Relaxed surfaces of ZnAgPd2 (I4/mmm)

Miller indices refer to the conventional cell with roughly a = 4.2 Å, c = 7.0 Å. A slab's termination, or an adsorbate's site, needn't be the most stable one. Unless it was free, the lattice is the bulk crystal's, which may come from another functional.

A (114) slab (16 Ag, 32 Pd and 16 Zn atoms), relaxed in r2SCAN:
64
Lattice="6.222 0 0 0 13.9121 0 0 0 25.5297" pbc="T T F"
Ag 3.111 0.031 7.097
Zn 0 13.738 7.522
Pd 1.601 11.825 8.046
Pd 4.621 11.825 8.046
Pd 1.487 4.857 8.176
Pd 4.735 4.857 8.176
Ag 0 2.604 8.253
Ag 3.111 9.576 8.298
Zn 0 9.75 8.642
Zn 3.111 2.844 8.681
Pd 1.49 7.608 9.186
Pd 4.732 7.608 9.186
Pd 1.621 0.693 9.281
Pd 4.601 0.693 9.281
Zn 3.111 12.52 10.042
Zn 0 5.627 10.119
Ag 3.111 5.61 10.131
Ag 0 12.499 10.087
Pd 1.461 3.446 10.623
Pd 4.761 3.446 10.623
Pd 1.644 10.361 10.574
Pd 4.578 10.361 10.574
Zn 3.111 8.244 11.225
Zn 0 1.346 11.319
Ag 0 8.323 11.281
Ag 3.111 1.445 11.376
Pd 1.594 13.239 12.109
Pd 4.628 13.239 12.109
Pd 1.534 6.283 12.203
Pd 4.688 6.283 12.203
Zn 0 11.126 12.737
Ag 3.111 11.126 12.733
Ag 0 4.178 12.796
Zn 3.111 4.177 12.793
Pd 1.577 9.021 13.326
Pd 4.645 9.021 13.326
Pd 1.517 2.064 13.421
Pd 4.705 2.064 13.421
Zn 3.111 0.045 14.211
Ag 3.111 6.98 14.249
Ag 0 13.858 14.154
Zn 0 7.059 14.305
Pd 1.65 11.858 14.907
Pd 4.572 11.858 14.907
Pd 1.467 4.942 14.956
Pd 4.755 4.942 14.956
Ag 3.111 2.804 15.443
Ag 0 9.693 15.398
Zn 3.111 9.677 15.41
Zn 0 2.783 15.488
Pd 1.49 0.698 16.249
Pd 4.732 0.698 16.249
Pd 1.621 7.696 16.343
Pd 4.601 7.696 16.343
Zn 0 12.459 16.849
Zn 3.111 5.554 16.887
Ag 0 5.727 17.232
Ag 3.111 12.699 17.277
Pd 1.624 10.447 17.353
Pd 4.598 10.447 17.353
Pd 1.51 3.479 17.483
Pd 4.712 3.479 17.483
Zn 3.111 1.565 18.007
Ag 0 1.36 18.433
